Relaxed surfaces of Ta7NbW4 (Immm)

Miller indices refer to the conventional cell with roughly a = 4.6 Å, b = 6.5 Å, c = 13.8 Å. A slab's termination, or an adsorbate's site, needn't be the most stable one. Unless it was free, the lattice is the bulk crystal's, which may come from another functional.

A (001) slab (2 Nb, 14 Ta and 8 W atoms), relaxed in RPBE with the first 12 atoms held:
24
Lattice="4.6402 0 0 0 6.56 0 0 0 26.5495" pbc="T T F"
W 2.32 0 6.321
Ta 0 1.642 6.302
W 2.32 3.28 6.327
Ta 0 4.918 6.302
W 0 0 8.536
Ta 2.32 1.637 8.507
Ta 2.32 4.922 8.507
W 0 3.28 8.554
Nb 2.32 0 10.873
Ta 0 1.631 10.873
Ta 2.32 3.28 10.873
Ta 0 4.929 10.873
W 0 0 13.185
Ta 2.32 1.635 13.229
W 0 3.28 13.164
Ta 2.32 4.925 13.229
W 2.32 0 15.513
Ta 0 1.644 15.469
W 2.32 3.28 15.501
Ta 0 4.916 15.469
Ta 2.32 1.647 17.72
Ta 2.32 4.913 17.72
Ta 0 0 17.795
Nb 0 3.28 17.828

A (001) slab with H added as an adsorbate (1 H, 4 Nb, 28 Ta and 16 W atoms), relaxed in RPBE with the first 24 atoms held:
49
Lattice="4.6402 6.56 0 -4.6402 6.56 0 0 0 26.5495" pbc="T T F"
Ta 0 0 6.237
Nb 0 3.28 6.205
Ta 0 6.56 6.237
Nb 0 9.84 6.205
Ta -2.32 4.913 6.313
Ta 2.32 4.913 6.313
Ta -2.32 8.207 6.313
Ta 2.32 8.207 6.313
W -2.32 3.28 8.533
W 2.32 3.28 8.533
W -2.32 6.56 8.521
W 2.32 6.56 8.521
Ta 0 1.644 8.564
Ta 0 4.916 8.564
Ta 0 8.204 8.564
Ta 0 11.476 8.564
W 0 0 10.848
Ta -2.32 4.924 10.805
Ta 2.32 4.924 10.805
W 0 6.56 10.848
Ta -2.32 8.196 10.805
Ta 2.32 8.196 10.805
W 0 3.28 10.873
W 0 9.84 10.873
Ta 0.001 1.632 13.15
Ta 0.001 11.488 13.15
Ta -2.317 3.284 13.163
Ta 0.003 4.932 13.151
Nb -2.322 6.56 13.169
Nb 2.322 6.56 13.165
Ta 0.003 8.188 13.151
Ta -2.317 9.836 13.163
W 0 0 15.498
W 0.006 3.283 15.472
Ta -2.321 4.925 15.525
Ta 2.329 4.917 15.524
W 0.01 6.56 15.504
Ta -2.321 8.195 15.525
Ta 2.329 8.203 15.524
W 0.006 9.837 15.472
Ta 0.006 1.661 17.737
W -2.323 3.286 17.695
Ta 0.026 4.924 17.742
W -2.346 6.56 17.703
W 2.374 6.56 17.702
Ta 0.026 8.196 17.742
W -2.323 9.835 17.695
Ta 0.006 11.459 17.737
H -0.761 6.56 18.79

A (001) slab with H added as an adsorbate (1 H, 4 Nb, 28 Ta and 16 W atoms), relaxed in RPBE with the first 24 atoms held:
49
Lattice="4.6402 6.56 0 -4.6402 6.56 0 0 0 26.5495" pbc="T T F"
Ta 0 1.642 6.302
W -2.32 3.28 6.327
W 2.32 3.28 6.327
Ta 0 4.918 6.302
W -2.32 6.56 6.321
W 2.32 6.56 6.321
Ta 0 8.202 6.302
Ta 0 11.478 6.302
W 0 0 8.536
Ta -2.32 4.922 8.507
Ta 2.32 4.922 8.507
W 0 6.56 8.536
Ta -2.32 8.197 8.507
Ta 2.32 8.197 8.507
W 0 3.28 8.554
W 0 9.84 8.554
Ta 0 1.631 10.873
Ta -2.32 3.28 10.873
Ta 2.32 3.28 10.873
Ta 0 4.929 10.873
Nb -2.32 6.56 10.873
Nb 2.32 6.56 10.873
Ta 0 8.191 10.873
Ta 0 11.489 10.873
W 0 0.002 13.182
W 0 3.276 13.161
Ta -2.32 4.922 13.226
Ta 2.319 4.927 13.226
W -0.001 6.559 13.179
Ta -2.322 8.194 13.224
Ta 2.318 8.195 13.225
W -0.002 9.84 13.157
Ta 0.007 1.643 15.475
W 2.322 3.285 15.497
Ta 0.001 4.913 15.464
W -2.319 6.553 15.509
W 2.314 6.563 15.503
Ta -0.006 8.205 15.467
W 2.315 9.836 15.493
Ta 0.001 11.475 15.463
Ta -2.32 4.899 17.703
Ta 2.313 4.929 17.7
Ta -2.279 8.207 17.7
Ta 2.306 8.205 17.697
Nb 0.019 3.27 17.845
Ta -0.007 6.543 17.797
Ta -4.623 6.567 17.811
Nb -0.006 9.863 17.826
H -0.7 1.592 18.882

A (001) slab with H added as an adsorbate (1 H, 4 Nb, 28 Ta and 16 W atoms), relaxed in RPBE with the first 24 atoms held:
49
Lattice="4.6402 6.56 0 -4.6402 6.56 0 0 0 26.5495" pbc="T T F"
Ta 0 1.642 6.302
W -2.32 3.28 6.327
W 2.32 3.28 6.327
Ta 0 4.918 6.302
W -2.32 6.56 6.321
W 2.32 6.56 6.321
Ta 0 8.202 6.302
Ta 0 11.478 6.302
W 0 0 8.536
Ta -2.32 4.922 8.507
Ta 2.32 4.922 8.507
W 0 6.56 8.536
Ta -2.32 8.197 8.507
Ta 2.32 8.197 8.507
W 0 3.28 8.554
W 0 9.84 8.554
Ta 0 1.631 10.873
Ta -2.32 3.28 10.873
Ta 2.32 3.28 10.873
Ta 0 4.929 10.873
Nb -2.32 6.56 10.873
Nb 2.32 6.56 10.873
Ta 0 8.191 10.873
Ta 0 11.489 10.873
W 0 3.278 13.161
Ta -2.32 4.926 13.226
Ta 2.319 4.925 13.225
W -0.002 6.56 13.18
W 4.638 6.56 13.182
Ta -2.32 8.194 13.226
Ta 2.319 8.195 13.225
W 0 9.842 13.161
Ta -0.004 1.641 15.463
W -2.318 3.285 15.494
Ta 0.003 4.908 15.468
W -2.312 6.56 15.518
W 2.312 6.56 15.511
Ta 0.003 8.212 15.468
W -2.318 9.835 15.494
Ta -0.004 11.479 15.463
Ta -2.295 4.932 17.729
Ta 2.309 4.883 17.715
Ta -2.295 8.188 17.729
Ta 2.309 8.237 17.715
Nb -0.01 3.258 17.82
Ta 0.055 6.56 17.781
Ta 4.614 6.56 17.764
Nb -0.01 9.862 17.82
H -2.962 6.56 18.828

A (001) slab with N added as an adsorbate (1 N, 4 Nb, 28 Ta and 16 W atoms), relaxed in RPBE with the first 24 atoms held:
49
Lattice="4.6402 6.56 0 -4.6402 6.56 0 0 0 26.5495" pbc="T T F"
Ta 0 1.642 6.302
W -2.32 3.28 6.327
W 2.32 3.28 6.327
Ta 0 4.918 6.302
W -2.32 6.56 6.321
W 2.32 6.56 6.321
Ta 0 8.202 6.302
Ta 0 11.478 6.302
W 0 0 8.536
Ta -2.32 4.922 8.507
Ta 2.32 4.922 8.507
W 0 6.56 8.536
Ta -2.32 8.197 8.507
Ta 2.32 8.197 8.507
W 0 3.28 8.554
W 0 9.84 8.554
Ta 0 1.631 10.873
Ta -2.32 3.28 10.873
Ta 2.32 3.28 10.873
Ta 0 4.929 10.873
Nb -2.32 6.56 10.873
Nb 2.32 6.56 10.873
Ta 0 8.191 10.873
Ta 0 11.489 10.873
W -0.005 3.278 13.158
Ta -2.324 4.923 13.224
Ta 2.319 4.927 13.228
W 0.002 6.56 13.176
W 4.637 6.56 13.191
Ta -2.324 8.197 13.224
Ta 2.319 8.193 13.228
W -0.005 9.842 13.158
Ta -0.012 1.639 15.49
W 2.306 3.273 15.491
Ta -0.006 4.911 15.464
W -2.329 6.56 15.499
W 2.315 6.56 15.545
Ta -0.006 8.209 15.464
W 2.306 9.847 15.491
Ta -0.012 11.481 15.49
Ta 2.242 4.806 17.727
Ta 2.242 8.314 17.727
Nb -0.024 3.254 17.832
Ta -2.327 4.983 17.774
Ta 0.083 6.56 17.772
Ta -2.327 8.137 17.774
Nb -0.024 9.866 17.832
Ta 4.451 6.56 17.914
N -3.062 6.56 18.834

A (001) slab with N added as an adsorbate (1 N, 4 Nb, 28 Ta and 16 W atoms), relaxed in RPBE with the first 24 atoms held:
49
Lattice="4.6402 6.56 0 -4.6402 6.56 0 0 0 26.5495" pbc="T T F"
Ta 0 1.642 6.302
W -2.32 3.28 6.327
W 2.32 3.28 6.327
Ta 0 4.918 6.302
W -2.32 6.56 6.321
W 2.32 6.56 6.321
Ta 0 8.202 6.302
Ta 0 11.478 6.302
W 0 0 8.536
Ta -2.32 4.922 8.507
Ta 2.32 4.922 8.507
W 0 6.56 8.536
Ta -2.32 8.197 8.507
Ta 2.32 8.197 8.507
W 0 3.28 8.554
W 0 9.84 8.554
Ta 0 1.631 10.873
Ta -2.32 3.28 10.873
Ta 2.32 3.28 10.873
Ta 0 4.929 10.873
Nb -2.32 6.56 10.873
Nb 2.32 6.56 10.873
Ta 0 8.191 10.873
Ta 0 11.489 10.873
W 0.001 0.001 13.182
W 0 3.277 13.161
Ta -2.323 4.922 13.224
Ta 2.317 4.927 13.223
W -0.001 6.559 13.181
Ta -2.318 8.195 13.218
Ta 2.315 8.195 13.234
W -0.002 9.84 13.159
Ta -0.016 1.643 15.462
W 2.318 3.285 15.504
Ta -0.01 4.911 15.461
W -2.32 6.553 15.514
W 2.304 6.571 15.522
Ta -0.013 8.204 15.489
W 2.303 9.83 15.507
Ta -0.01 11.478 15.46
Ta -2.337 4.872 17.687
Ta 2.296 4.948 17.688
Ta -2.283 8.204 17.683
Ta -0.093 6.478 17.821
Ta 2.117 8.209 17.82
Ta -0.034 0.055 17.88
Nb -0.033 3.214 17.901
Nb -0.098 9.931 17.853
N -0.805 1.601 18.879

A (001) slab with N added as an adsorbate (1 N, 4 Nb, 28 Ta and 16 W atoms), relaxed in RPBE with the first 24 atoms held:
49
Lattice="4.6402 6.56 0 -4.6402 6.56 0 0 0 26.5495" pbc="T T F"
Ta 0 1.642 6.302
W -2.32 3.28 6.327
W 2.32 3.28 6.327
Ta 0 4.918 6.302
W -2.32 6.56 6.321
W 2.32 6.56 6.321
Ta 0 8.202 6.302
Ta 0 11.478 6.302
W 0 0 8.536
Ta -2.32 4.922 8.507
Ta 2.32 4.922 8.507
W 0 6.56 8.536
Ta -2.32 8.197 8.507
Ta 2.32 8.197 8.507
W 0 3.28 8.554
W 0 9.84 8.554
Ta 0 1.631 10.873
Ta -2.32 3.28 10.873
Ta 2.32 3.28 10.873
Ta 0 4.929 10.873
Nb -2.32 6.56 10.873
Nb 2.32 6.56 10.873
Ta 0 8.191 10.873
Ta 0 11.489 10.873
W 0 3.28 13.163
Ta -2.32 4.925 13.225
Ta 2.32 4.939 13.233
W -4.628 6.56 13.189
W -0.013 6.56 13.189
Ta -2.32 8.195 13.225
Ta 2.32 8.181 13.233
W 0 9.84 13.163
Ta 0.019 1.646 15.475
W 2.32 3.346 15.463
Ta -0.019 4.914 15.475
W -2.32 6.56 15.52
W 2.32 6.56 15.54
Ta -0.019 8.206 15.475
W 2.32 9.773 15.464
Ta 0.019 11.474 15.475
Ta -2.32 4.571 17.761
Ta 2.32 5.039 17.792
Ta -4.49 6.56 17.789
Ta -0.15 6.56 17.789
Ta 2.32 8.08 17.793
Ta -2.32 8.549 17.761
Nb 0 3.28 17.862
Nb 0 9.84 17.862
N -2.32 6.56 18.12

A (123) slab (4 Nb, 28 Ta and 16 W atoms), relaxed in RPBE:
48
Lattice="8.0503 0 0 -0.0019 11.3649 0 0 0 21.9149" pbc="T T F"
Ta 2.617 0.98 7.548
Nb 5.366 1.881 7.464
Ta 5.369 7.57 7.489
Ta 5.45 10.395 7.548
W 0.033 0.017 7.591
Ta 0.045 2.855 7.582
W 2.694 3.799 7.602
Ta 5.422 4.702 7.558
W 0 5.702 7.584
Ta 2.608 6.648 7.554
Ta 0.054 8.538 7.578
W 2.737 9.486 7.621
Ta 4.047 0.012 9.766
Ta 6.762 0.954 9.798
W 1.373 1.9 9.817
Ta 4.047 2.847 9.784
W 6.723 3.781 9.787
Ta 1.323 4.74 9.79
Nb 4.042 5.691 9.769
Ta 6.752 6.631 9.805
W 1.355 7.582 9.804
Ta 4.046 8.521 9.798
W 6.715 9.469 9.781
Ta 1.325 10.423 9.795
W 0.02 0.012 12.128
Ta 2.696 0.946 12.131
W 5.37 1.893 12.098
Ta 8.031 2.839 12.117
Ta 2.696 3.781 12.149
Ta 5.416 4.735 12.12
W 0.026 5.688 12.134
Ta 2.695 6.637 12.117
W 5.386 7.576 12.111
Ta 8.04 8.526 12.11
Nb 2.699 9.467 12.146
Ta 5.418 10.418 12.124
Ta 6.698 0.938 14.333
W 6.71 3.776 14.324
W 4.004 5.672 14.294
Ta 6.687 6.62 14.337
W 6.741 9.455 14.331
W 4.047 11.359 14.313
Ta 4.127 2.813 14.366
Ta 1.291 4.763 14.367
Ta 1.372 7.588 14.426
Ta 4.133 8.51 14.361
Ta 1.32 10.456 14.356
Nb 1.377 1.912 14.451

A (123) slab with H added as an adsorbate (1 H, 4 Nb, 28 Ta and 16 W atoms), relaxed in RPBE with the first 24 atoms held:
49
Lattice="8.0503 0 0 -0.0019 11.3649 0 0 0 21.9149" pbc="T T F"
Nb 5.366 1.881 6.214
Ta 5.369 7.57 6.239
W 0.033 0.017 6.341
Ta 2.617 0.98 6.298
Ta 0.045 2.855 6.332
Ta 5.422 4.702 6.308
W 0 5.702 6.334
Ta 2.608 6.648 6.304
Ta 0.054 8.538 6.328
Ta 5.45 10.395 6.298
W 2.694 3.799 6.352
W 2.737 9.486 6.371
Ta 4.047 0.012 8.516
Ta 6.762 0.954 8.548
Ta 4.047 2.847 8.534
W 6.723 3.781 8.537
Ta 1.323 4.74 8.54
Nb 4.042 5.691 8.519
Ta 4.046 8.521 8.548
W 6.715 9.469 8.531
Ta 1.325 10.423 8.545
W 1.373 1.9 8.567
Ta 6.752 6.631 8.555
W 1.355 7.582 8.554
W 5.377 1.898 10.85
W 0.021 0.008 10.878
Ta 2.704 0.947 10.883
Ta 8.037 2.836 10.861
Ta 2.699 3.783 10.894
Ta 5.417 4.735 10.864
W 0.024 5.686 10.884
Ta 2.692 6.637 10.869
W 5.379 7.576 10.858
Ta 8.031 8.528 10.863
Nb 2.695 9.461 10.896
Ta 5.419 10.424 10.876
W 4.001 5.678 13.038
W 4.073 0.016 13.059
Ta 6.72 0.938 13.078
Ta 4.142 2.828 13.119
W 6.723 3.775 13.067
Ta 1.301 4.742 13.112
Ta 6.648 6.625 13.083
Ta 4.097 8.515 13.132
W 6.741 9.463 13.083
Ta 1.336 10.419 13.12
Nb 1.397 1.928 13.191
Ta 1.326 7.549 13.169
H 3.149 10.104 14.164

A (123) slab with H added as an adsorbate (1 H, 4 Nb, 28 Ta and 16 W atoms), relaxed in RPBE with the first 24 atoms held:
49
Lattice="8.0503 0 0 -0.0019 11.3649 0 0 0 21.9149" pbc="T T F"
Nb 5.366 1.881 6.214
Ta 5.369 7.57 6.239
W 0.033 0.017 6.341
Ta 2.617 0.98 6.298
Ta 0.045 2.855 6.332
Ta 5.422 4.702 6.308
W 0 5.702 6.334
Ta 2.608 6.648 6.304
Ta 0.054 8.538 6.328
Ta 5.45 10.395 6.298
W 2.694 3.799 6.352
W 2.737 9.486 6.371
Ta 4.047 0.012 8.516
Ta 6.762 0.954 8.548
Ta 4.047 2.847 8.534
W 6.723 3.781 8.537
Ta 1.323 4.74 8.54
Nb 4.042 5.691 8.519
Ta 4.046 8.521 8.548
W 6.715 9.469 8.531
Ta 1.325 10.423 8.545
W 1.373 1.9 8.567
Ta 6.752 6.631 8.555
W 1.355 7.582 8.554
W 5.373 1.895 10.847
W 0.024 0.012 10.875
Ta 2.698 0.946 10.88
Ta 8.033 2.838 10.86
Ta 2.696 3.778 10.894
Ta 5.413 4.738 10.866
W 0.02 5.682 10.887
Ta 2.688 6.634 10.867
W 5.381 7.579 10.86
Ta 8.037 8.524 10.86
Nb 2.704 9.472 10.901
Ta 5.428 10.418 10.875
W 4.091 0.036 13.047
W 3.979 5.662 13.031
Ta 6.73 0.94 13.079
Ta 4.133 2.836 13.118
W 6.71 3.776 13.068
Ta 1.284 4.734 13.115
Ta 6.655 6.624 13.081
Ta 4.115 8.545 13.138
W 6.739 9.451 13.084
Ta 1.354 10.442 13.135
Nb 1.385 1.902 13.193
Ta 1.347 7.568 13.157
H 2.35 8.945 14.197

A (123) slab with H added as an adsorbate (1 H, 4 Nb, 28 Ta and 16 W atoms), relaxed in RPBE with the first 24 atoms held:
49
Lattice="8.0503 0 0 -0.0019 11.3649 0 0 0 21.9149" pbc="T T F"
Nb 5.366 1.881 6.214
Ta 5.369 7.57 6.239
W 0.033 0.017 6.341
Ta 2.617 0.98 6.298
Ta 0.045 2.855 6.332
Ta 5.422 4.702 6.308
W 0 5.702 6.334
Ta 2.608 6.648 6.304
Ta 0.054 8.538 6.328
Ta 5.45 10.395 6.298
W 2.694 3.799 6.352
W 2.737 9.486 6.371
Ta 4.047 0.012 8.516
Ta 6.762 0.954 8.548
Ta 4.047 2.847 8.534
W 6.723 3.781 8.537
Ta 1.323 4.74 8.54
Nb 4.042 5.691 8.519
Ta 4.046 8.521 8.548
W 6.715 9.469 8.531
Ta 1.325 10.423 8.545
W 1.373 1.9 8.567
Ta 6.752 6.631 8.555
W 1.355 7.582 8.554
W 0.013 0.012 10.879
Ta 2.694 0.94 10.892
W 5.371 1.898 10.85
Ta 8.035 2.839 10.865
Ta 2.704 3.785 10.896
Ta 5.422 4.74 10.868
W 0.027 5.686 10.881
Ta 2.695 6.638 10.864
W 5.386 7.576 10.855
Ta 8.037 8.524 10.86
Nb 2.699 9.467 10.896
Ta 5.415 10.415 10.866
W 4.009 5.687 13.041
Ta 6.689 0.95 13.08
Ta 4.142 2.845 13.109
W 6.73 3.781 13.077
Ta 1.31 4.759 13.111
Ta 6.683 6.62 13.082
Ta 4.122 8.517 13.109
W 6.707 9.46 13.077
Ta 1.282 10.419 13.098
W 4.029 11.346 13.096
Nb 1.365 1.902 13.222
Ta 1.361 7.569 13.177
H 3.181 1.389 14.169

A (123) slab with N added as an adsorbate (1 N, 4 Nb, 28 Ta and 16 W atoms), relaxed in RPBE with the first 24 atoms held:
49
Lattice="8.0503 0 0 -0.0019 11.3649 0 0 0 21.9149" pbc="T T F"
Nb 5.366 1.881 6.214
Ta 5.369 7.57 6.239
W 0.033 0.017 6.341
Ta 2.617 0.98 6.298
Ta 0.045 2.855 6.332
Ta 5.422 4.702 6.308
W 0 5.702 6.334
Ta 2.608 6.648 6.304
Ta 0.054 8.538 6.328
Ta 5.45 10.395 6.298
W 2.694 3.799 6.352
W 2.737 9.486 6.371
Ta 4.047 0.012 8.516
Ta 6.762 0.954 8.548
Ta 4.047 2.847 8.534
W 6.723 3.781 8.537
Ta 1.323 4.74 8.54
Nb 4.042 5.691 8.519
Ta 4.046 8.521 8.548
W 6.715 9.469 8.531
Ta 1.325 10.423 8.545
W 1.373 1.9 8.567
Ta 6.752 6.631 8.555
W 1.355 7.582 8.554
W 5.415 1.859 10.815
W 8.024 5.713 10.846
Ta 8.031 8.533 10.845
W 0.042 0.013 10.884
Ta 2.72 0.942 10.883
Ta 8.039 2.851 10.871
Ta 5.404 4.725 10.874
Ta 2.67 6.64 10.871
W 5.364 7.568 10.863
Nb 2.699 9.466 10.89
Ta 5.427 10.406 10.862
Ta 2.689 3.78 10.97
W 3.967 5.635 13.031
Ta 6.756 0.875 13.108
W 6.706 3.783 13.089
Ta 6.627 6.664 13.117
Ta 4.136 8.496 13.127
W 6.75 9.45 13.077
Ta 1.328 10.469 13.133
W 4.066 11.276 13.064
Nb 1.421 1.969 13.161
Ta 4.329 2.638 13.152
Ta 1.051 4.93 13.17
Ta 1.368 7.683 13.175
N 2.729 3.838 13.397

A (123) slab with N added as an adsorbate (1 N, 4 Nb, 28 Ta and 16 W atoms), relaxed in RPBE with the first 24 atoms held:
49
Lattice="8.0503 0 0 -0.0019 11.3649 0 0 0 21.9149" pbc="T T F"
Nb 5.366 1.881 6.214
Ta 5.369 7.57 6.239
W 0.033 0.017 6.341
Ta 2.617 0.98 6.298
Ta 0.045 2.855 6.332
Ta 5.422 4.702 6.308
W 0 5.702 6.334
Ta 2.608 6.648 6.304
Ta 0.054 8.538 6.328
Ta 5.45 10.395 6.298
W 2.694 3.799 6.352
W 2.737 9.486 6.371
Ta 4.047 0.012 8.516
Ta 6.762 0.954 8.548
Ta 4.047 2.847 8.534
W 6.723 3.781 8.537
Ta 1.323 4.74 8.54
Nb 4.042 5.691 8.519
Ta 4.046 8.521 8.548
W 6.715 9.469 8.531
Ta 1.325 10.423 8.545
W 1.373 1.9 8.567
Ta 6.752 6.631 8.555
W 1.355 7.582 8.554
W 5.361 1.906 10.839
Ta 2.739 6.603 10.835
Ta 5.369 10.452 10.834
W 8.044 0.005 10.889
Ta 2.674 0.935 10.884
Ta 8.032 2.834 10.858
Ta 2.701 3.765 10.877
Ta 5.43 4.744 10.872
W 0.044 5.684 10.894
W 5.403 7.592 10.876
Ta 0 8.521 10.883
Nb 2.689 9.453 10.896
W 4.009 0.04 13.095
Ta 6.694 1.033 13.096
Ta 4.105 2.815 13.119
W 6.688 3.809 13.088
Ta 1.268 4.64 13.117
W 4.064 5.629 13.067
Ta 6.746 6.687 13.088
Ta 4.104 8.508 13.139
W 6.464 9.67 13.115
Ta 1.275 10.371 13.103
Nb 1.384 1.866 13.229
Ta 1.639 7.364 13.242
N 0.002 8.518 13.392

A (123) slab with N added as an adsorbate (1 N, 4 Nb, 28 Ta and 16 W atoms), relaxed in RPBE with the first 24 atoms held:
49
Lattice="8.0503 0 0 -0.0019 11.3649 0 0 0 21.9149" pbc="T T F"
Nb 5.366 1.881 6.214
Ta 5.369 7.57 6.239
W 0.033 0.017 6.341
Ta 2.617 0.98 6.298
Ta 0.045 2.855 6.332
Ta 5.422 4.702 6.308
W 0 5.702 6.334
Ta 2.608 6.648 6.304
Ta 0.054 8.538 6.328
Ta 5.45 10.395 6.298
W 2.694 3.799 6.352
W 2.737 9.486 6.371
Ta 4.047 0.012 8.516
Ta 6.762 0.954 8.548
Ta 4.047 2.847 8.534
W 6.723 3.781 8.537
Ta 1.323 4.74 8.54
Nb 4.042 5.691 8.519
Ta 4.046 8.521 8.548
W 6.715 9.469 8.531
Ta 1.325 10.423 8.545
W 1.373 1.9 8.567
Ta 6.752 6.631 8.555
W 1.355 7.582 8.554
Ta 0.029 2.807 10.829
Ta 2.653 6.67 10.833
Ta 2.714 0.957 10.884
W 5.393 1.897 10.854
Ta 2.713 3.803 10.899
Ta 5.423 4.736 10.884
W 0.011 5.675 10.895
W 5.366 7.576 10.869
Ta 8.027 8.518 10.863
Nb 2.696 9.485 10.871
Ta 5.419 10.419 10.872
W 0.025 11.363 10.867
W 4.031 0.028 13.088
Ta 6.685 0.863 13.093
Ta 4.167 2.86 13.104
W 6.971 3.6 13.116
Ta 1.317 4.762 13.141
W 3.763 5.871 13.12
Ta 6.644 6.579 13.088
Ta 4.139 8.602 13.119
W 6.775 9.42 13.102
Ta 1.341 10.449 13.106
Ta 1.333 7.632 13.225
Nb 1.389 1.857 13.254
N 5.371 4.747 13.386
